Relaxed structures from a DFT study of the reaction SiH4(g) + H* → SiH3* + H2(g) (exchange with a surface group; the molecule's Si atom gives one of its own H atoms to the leaving group, and takes the surface's) at a surface Ga atom on H-covered GaN(0001)

They can include metastable forms and reference structures, such as a clean host or a free molecule. Learned potentials proposed many of the starting structures, and made any amorphous part.

A slab (B3F9Ga48H22N48Si), relaxed in r2SCAN+rVV10 with the first 45 atoms held:
131
Lattice="11.0051 0 0 -5.5026 9.5307 0 0 0 27.5" pbc="T T F"
F 3.091 1.156 6
F 8.459 2.099 6
F -0.544 3.099 6
F -2.412 4.332 6
F 2.956 5.276 6
F 4.958 6.276 6
F 3.091 7.509 6
F -2.546 8.453 6
F -0.544 9.453 6
B 3.668 0 6.457
B -1.834 3.177 6.457
B 3.668 6.354 6.457
H 9.171 0 6.987
H 0.917 1.588 6.987
H 6.42 1.588 6.987
H 3.668 3.177 6.987
H 0.917 4.765 6.987
H 6.42 4.765 6.987
H -1.834 6.354 6.987
H -4.585 7.942 6.987
H 0.917 7.942 6.987
N 3.668 0 7.997
N 9.171 0 7.997
N 0.917 1.588 7.997
N 6.42 1.588 7.997
N -1.834 3.177 7.997
N 3.668 3.177 7.997
N 0.917 4.765 7.997
N 6.42 4.765 7.997
N -1.834 6.354 7.997
N 3.668 6.354 7.997
N -4.585 7.942 7.997
N 0.917 7.942 7.997
Ga 1.834 0 8.635
Ga 7.337 0 8.635
Ga -0.917 1.588 8.635
Ga 4.586 1.588 8.635
Ga 1.834 3.177 8.635
Ga 7.337 3.177 8.635
Ga -0.917 4.765 8.635
Ga 4.585 4.765 8.635
Ga -3.668 6.354 8.635
Ga 1.834 6.354 8.635
Ga -0.917 7.942 8.635
Ga 4.585 7.942 8.635
N 1.829 0 10.577
N 7.336 0 10.566
N -0.915 1.585 10.58
N 4.588 1.593 10.577
N 1.834 3.177 10.566
N 7.332 3.176 10.58
N -0.915 4.769 10.58
N 4.587 4.762 10.58
N -3.668 6.354 10.566
N 1.83 6.354 10.58
N -0.914 7.938 10.577
N 4.588 7.946 10.58
Ga 3.668 0 11.221
Ga 9.169 0 11.225
Ga 0.919 1.588 11.227
Ga 6.418 1.587 11.227
Ga -1.834 3.177 11.224
Ga 3.668 3.175 11.227
Ga 0.918 4.764 11.225
Ga 6.42 4.767 11.225
Ga -1.835 6.356 11.227
Ga 3.668 6.354 11.225
Ga -4.584 7.943 11.227
Ga 0.916 7.943 11.227
N 3.668 0 13.175
N 9.165 0 13.162
N 0.923 1.592 13.163
N 6.42 1.582 13.163
N -1.834 3.177 13.19
N 3.663 3.174 13.163
N 0.921 4.76 13.162
N 6.422 4.771 13.162
N -1.84 6.357 13.163
N 3.668 6.354 13.191
N -4.58 7.939 13.163
N 0.917 7.949 13.163
Ga 1.822 0 13.813
Ga -0.901 1.563 13.802
Ga 4.592 1.599 13.813
Ga 7.307 3.175 13.802
Ga 4.599 4.738 13.803
Ga -0.904 4.792 13.802
Ga -3.668 6.355 13.85
Ga 1.804 6.356 13.803
Ga -0.911 7.931 13.813
Ga 4.602 7.967 13.803
Ga 7.336 0 13.85
Ga 1.835 3.176 13.85
N 1.816 0.001 15.759
N 7.338 0 15.762
N 4.595 1.604 15.759
N 10.099 1.567 15.763
N 1.834 3.178 15.762
N 7.312 3.178 15.763
N 4.597 4.744 15.766
N -0.904 4.786 15.763
N 1.81 6.354 15.766
N 7.336 6.353 15.761
N -0.909 7.926 15.759
N 4.598 7.963 15.766
Ga -1.834 3.177 16.034
Ga 3.668 6.354 16.036
Ga 3.668 0 16.167
Ga 9.145 0 16.516
Ga 0.931 1.604 16.506
Ga 6.426 1.568 16.506
Ga 3.647 3.17 16.507
Ga 0.93 4.742 16.516
Ga 6.433 4.788 16.517
Ga -1.855 6.358 16.506
Ga -4.569 7.928 16.507
Ga 0.921 7.964 16.507
H 3.673 0.005 18.05
H 9.177 0 18.066
H 0.923 1.585 18.058
H 6.413 1.585 18.058
H 3.668 3.156 18.06
H 0.914 4.77 18.066
H 6.417 4.76 18.066
H -1.834 6.361 18.057
H -4.567 7.952 18.06
H 0.899 7.953 18.06
Si -1.839 9.529 19.576
H 2.247 0.119 19.963
H 4.476 1.159 19.981
H -1.241 8.24 19.969

A slab (B3F9Ga48H20N48Si), relaxed in r2SCAN+rVV10 with the first 45 atoms held:
129
Lattice="11.0051 0 0 -5.5026 9.5307 0 0 0 27.5" pbc="T T F"
F 3.091 1.156 6
F 8.459 2.099 6
F -0.544 3.099 6
F -2.412 4.332 6
F 2.956 5.276 6
F 4.958 6.276 6
F 3.091 7.509 6
F -2.546 8.453 6
F -0.544 9.453 6
B 3.668 0 6.457
B -1.834 3.177 6.457
B 3.668 6.354 6.457
H 9.171 0 6.987
H 0.917 1.588 6.987
H 6.42 1.588 6.987
H 3.668 3.177 6.987
H 0.917 4.765 6.987
H 6.42 4.765 6.987
H -1.834 6.354 6.987
H -4.585 7.942 6.987
H 0.917 7.942 6.987
N 3.668 0 7.997
N 9.171 0 7.997
N 0.917 1.588 7.997
N 6.42 1.588 7.997
N -1.834 3.177 7.997
N 3.668 3.177 7.997
N 0.917 4.765 7.997
N 6.42 4.765 7.997
N -1.834 6.354 7.997
N 3.668 6.354 7.997
N -4.585 7.942 7.997
N 0.917 7.942 7.997
Ga 1.834 0 8.635
Ga 7.337 0 8.635
Ga -0.917 1.588 8.635
Ga 4.586 1.588 8.635
Ga 1.834 3.177 8.635
Ga 7.337 3.177 8.635
Ga -0.917 4.765 8.635
Ga 4.585 4.765 8.635
Ga -3.668 6.354 8.635
Ga 1.834 6.354 8.635
Ga -0.917 7.942 8.635
Ga 4.585 7.942 8.635
N 1.831 0 10.581
N 7.336 0 10.567
N -0.915 1.584 10.58
N 4.587 1.592 10.58
N 1.834 3.177 10.566
N 7.332 3.175 10.579
N -0.915 4.769 10.58
N 4.588 4.762 10.579
N -3.668 6.355 10.565
N 1.829 6.354 10.579
N -0.914 7.94 10.58
N 4.587 7.947 10.578
Ga 3.669 0.001 11.227
Ga 9.17 -0.001 11.227
Ga 0.918 1.589 11.226
Ga 6.418 1.586 11.228
Ga -1.834 3.176 11.222
Ga 3.667 3.176 11.226
Ga 0.918 4.765 11.226
Ga 6.421 4.766 11.222
Ga -1.835 6.355 11.224
Ga 3.668 6.355 11.222
Ga 0.918 7.943 11.228
Ga 6.419 7.942 11.226
N 3.67 0.003 13.194
N 0.921 1.594 13.162
N 6.418 1.582 13.166
N -1.834 3.175 13.186
N 3.662 3.177 13.161
N 0.922 4.76 13.163
N 6.426 4.771 13.156
N -1.84 6.356 13.159
N 3.667 6.356 13.182
N 0.922 7.946 13.164
N 6.42 7.937 13.162
N 3.661 9.529 13.164
Ga -0.903 1.563 13.804
Ga 4.595 1.618 13.817
Ga 7.309 3.176 13.8
Ga 4.6 4.747 13.796
Ga -0.904 4.789 13.799
Ga -3.668 6.355 13.849
Ga 1.812 6.353 13.81
Ga -0.902 7.919 13.806
Ga 4.596 7.961 13.812
Ga -3.697 9.529 13.805
Ga 1.836 3.177 13.854
Ga 1.834 9.53 13.856
N 4.606 4.747 15.74
N 4.59 1.616 15.789
N 10.099 1.565 15.763
N 1.833 3.174 15.764
N 7.314 3.174 15.758
N -0.91 4.787 15.755
N -3.665 6.357 15.757
N 1.814 6.35 15.769
N -0.904 7.922 15.765
N 4.594 7.957 15.771
N -3.694 9.528 15.763
N 1.833 9.529 15.766
Ga -1.834 3.175 16.035
Ga -1.837 9.529 16.045
Ga 3.671 6.343 16.074
Ga 0.928 1.606 16.516
Ga 6.436 1.567 16.522
Ga 3.643 3.193 16.549
Ga 0.921 4.743 16.51
Ga 6.434 4.788 16.499
Ga -1.86 6.353 16.517
Ga 6.43 7.918 16.52
Ga 0.931 7.961 16.523
Ga 3.643 9.528 16.523
H 6.42 4.761 18.047
H 9.177 0.004 18.07
H 0.914 1.572 18.063
H 6.435 1.594 18.07
H 0.877 4.762 18.057
H -1.829 6.349 18.064
H -4.582 7.942 18.068
H 0.914 7.935 18.071
H 3.619 5.244 18.84
Si 3.646 3.739 18.89
H 2.45 3.293 19.644
H 4.866 3.344 19.632
